Relaxed structures: Pnma PdGe(011) on Im-3m V(100)

2 cells of PdGe(011) on 10 of V(100), with [100] along [001]; the film is strained by +3.3% and +3.2% in the plane and −3.5% along its normal. The learned potential PET-MAD placed the film on the substrate, for up to three pairs of terminations. DFT then relaxed up to 6 Å on each side of the interface, with the rest of the substrate held and the rest of the film rigid, and the same atoms of each slab alone.

The interface (32 Ge, 32 Pd and 80 V atoms), relaxed in r2SCAN+rVV10:
144
Lattice="5.9578 0 0 0 14.8944 0 0 0 35.84" pbc="T T F"
V 1.486 1.482 6.944
V 4.465 1.482 6.944
V 1.486 4.461 6.944
V 4.465 4.461 6.944
V 1.486 7.44 6.944
V 4.465 7.44 6.944
V 1.486 10.419 6.944
V 4.465 10.419 6.944
V 1.486 13.398 6.944
V 4.465 13.398 6.944
V 2.978 2.973 8.28
V 5.957 2.973 8.28
V 2.978 5.952 8.28
V 5.957 5.952 8.28
V 2.978 8.931 8.28
V 5.957 8.931 8.28
V 2.978 11.91 8.28
V 5.957 11.91 8.28
V 2.978 14.889 8.28
V 5.957 14.889 8.28
V 1.489 1.487 9.778
V 4.467 1.487 9.778
V 1.489 4.466 9.778
V 4.467 4.466 9.778
V 1.489 7.445 9.778
V 4.467 7.445 9.778
V 1.489 10.423 9.778
V 4.467 10.423 9.778
V 1.489 13.402 9.778
V 4.467 13.402 9.778
V 0 2.977 11.304
V 2.979 2.977 11.304
V 0 5.956 11.304
V 2.979 5.956 11.304
V 0 8.935 11.304
V 2.979 8.935 11.304
V 0 11.914 11.304
V 2.979 11.914 11.304
V 0 14.893 11.304
V 2.979 14.893 11.304
V 1.484 4.474 12.727
V 4.471 4.472 12.741
V 1.486 13.404 12.732
V 4.473 13.402 12.748
V 1.488 1.488 12.756
V 4.463 1.489 12.76
V 1.486 7.461 12.755
V 4.465 7.455 12.765
V 1.489 10.419 12.762
V 4.467 10.425 12.766
V 2.976 5.985 14.217
V 5.946 5.966 14.233
V 2.988 11.897 14.23
V 2.991 2.989 14.26
V 5.937 2.988 14.277
V 2.973 8.945 14.284
V 5.949 8.942 14.328
V 5.949 11.916 14.25
V 2.99 14.885 14.265
V 5.941 14.886 14.284
V 1.458 1.488 15.717
V 1.479 4.421 15.684
V 4.473 4.409 15.718
V 4.467 7.454 15.739
V 1.48 13.458 15.7
V 4.478 13.472 15.74
V 4.47 1.493 15.773
V 1.472 7.45 15.769
V 1.479 10.439 15.768
V 4.473 10.43 15.766
V 2.961 5.816 16.947
V 2.965 12.072 16.976
V 2.877 2.824 17.144
V 5.955 5.719 17.081
V 0.011 12.155 17.109
V 2.877 0.158 17.158
V 0.009 8.941 17.236
V 0.04 0.115 17.279
V 0.048 2.868 17.275
V 2.943 8.942 17.261
Ge 4.406 7.242 18.383
Ge 4.42 10.647 18.448
Ge 1.528 10.736 18.442
Ge 1.504 7.117 18.473
Ge 4.291 4.35 18.58
Ge 4.282 13.482 18.582
Pd 4.39 1.534 18.935
Pd 1.767 4.443 18.897
Pd 1.766 13.451 18.974
Pd 1.489 1.454 19.201
Pd 5.744 6.018 20.042
Pd 1.469 8.936 19.996
Pd 4.815 8.908 20.09
Pd 5.946 11.706 20.146
Ge 0.007 3.247 20.23
Ge 5.768 14.612 20.193
Ge 3.246 1.366 21.198
Ge 2.444 4.975 21.272
Ge 2.423 12.527 21.252
Ge 3.122 8.71 21.73
Pd 1.437 14.745 22.116
Pd 4.355 3.523 22.176
Pd 1.266 7.143 22.161
Pd 4.227 11.003 22.155
Pd 4.325 14.071 22.338
Pd 1.417 2.821 22.421
Pd 4.225 6.526 22.4
Pd 1.324 10.353 22.433
Ge 0.204 5.022 23.132
Ge 5.467 8.741 23.096
Ge 0.16 12.489 23.103
Ge 5.475 1.303 23.169
Ge 3.191 2.969 24.309
Ge 2.447 6.693 24.309
Ge 3.191 10.417 24.309
Ge 2.447 14.141 24.309
Pd 1.354 1.428 25.093
Pd 4.287 5.153 25.091
Pd 1.354 8.875 25.093
Pd 4.287 12.6 25.091
Pd 4.273 0.779 25.358
Pd 1.37 4.502 25.353
Pd 4.273 8.226 25.358
Pd 1.37 11.949 25.353
Ge 5.449 2.969 26.05
Ge 0.192 6.69 26.05
Ge 5.449 10.416 26.05
Ge 0.192 14.137 26.05
Ge 2.465 0.833 27.378
Ge 3.183 4.555 27.376
Ge 2.465 8.28 27.378
Ge 3.183 12.002 27.376
Pd 1.248 3.024 27.887
Pd 4.399 6.746 27.892
Pd 1.248 10.471 27.887
Pd 4.399 14.194 27.892
Pd 4.363 2.296 28.142
Pd 1.286 6.02 28.138
Pd 4.363 9.743 28.142
Pd 1.286 13.467 28.138
Ge 0.263 0.801 28.931
Ge 5.388 4.526 28.933
Ge 0.263 8.249 28.931
Ge 5.388 11.973 28.933

The strained slab of Pnma PdGe(011) alone (32 Ge and 32 Pd atoms), relaxed in r2SCAN+rVV10:
64
Lattice="5.9578 0 0 0 14.8944 0 0 0 24" pbc="T T F"
Ge 2.39 3.477 6.788
Ge 3.216 7.2 6.788
Ge 2.39 10.924 6.788
Ge 3.216 14.647 6.788
Pd 4.242 1.995 7.627
Pd 1.364 5.719 7.627
Pd 4.242 9.443 7.627
Pd 1.364 13.166 7.627
Pd 1.4 1.239 7.834
Pd 4.206 4.963 7.835
Pd 1.4 8.686 7.834
Pd 4.206 12.41 7.835
Ge 0.193 3.458 8.329
Ge 5.413 7.182 8.328
Ge 0.193 10.905 8.329
Ge 5.413 14.629 8.328
Ge 3.136 1.283 9.715
Ge 2.469 5.006 9.715
Ge 3.136 8.73 9.715
Ge 2.469 12.453 9.715
Pd 4.334 3.461 10.359
Pd 1.272 7.185 10.358
Pd 4.334 10.908 10.359
Pd 1.272 14.632 10.358
Pd 1.309 2.852 10.64
Pd 4.295 6.576 10.639
Pd 1.309 10.299 10.64
Pd 4.295 14.023 10.639
Ge 5.444 1.293 11.431
Ge 0.161 5.017 11.429
Ge 5.444 8.74 11.431
Ge 0.161 12.464 11.429
Ge 3.174 3.005 12.572
Ge 2.429 6.729 12.571
Ge 3.174 10.452 12.572
Ge 2.429 14.176 12.571
Pd 1.337 1.464 13.356
Pd 4.269 5.189 13.353
Pd 1.337 8.911 13.356
Pd 4.269 12.636 13.353
Pd 4.256 0.815 13.62
Pd 1.353 4.537 13.616
Pd 4.256 8.262 13.62
Pd 1.353 11.984 13.616
Ge 5.432 3.004 14.312
Ge 0.174 6.725 14.313
Ge 5.432 10.451 14.312
Ge 0.174 14.172 14.313
Ge 2.448 0.869 15.641
Ge 3.166 4.59 15.638
Ge 2.448 8.316 15.641
Ge 3.166 12.037 15.638
Pd 1.23 3.059 16.15
Pd 1.23 10.507 16.15
Pd 4.382 6.782 16.154
Pd 4.382 14.229 16.154
Pd 4.346 2.332 16.404
Pd 1.269 6.056 16.401
Pd 4.346 9.779 16.404
Pd 1.269 13.503 16.401
Ge 0.246 0.837 17.194
Ge 5.371 4.562 17.196
Ge 0.246 8.284 17.194
Ge 5.371 12.009 17.196
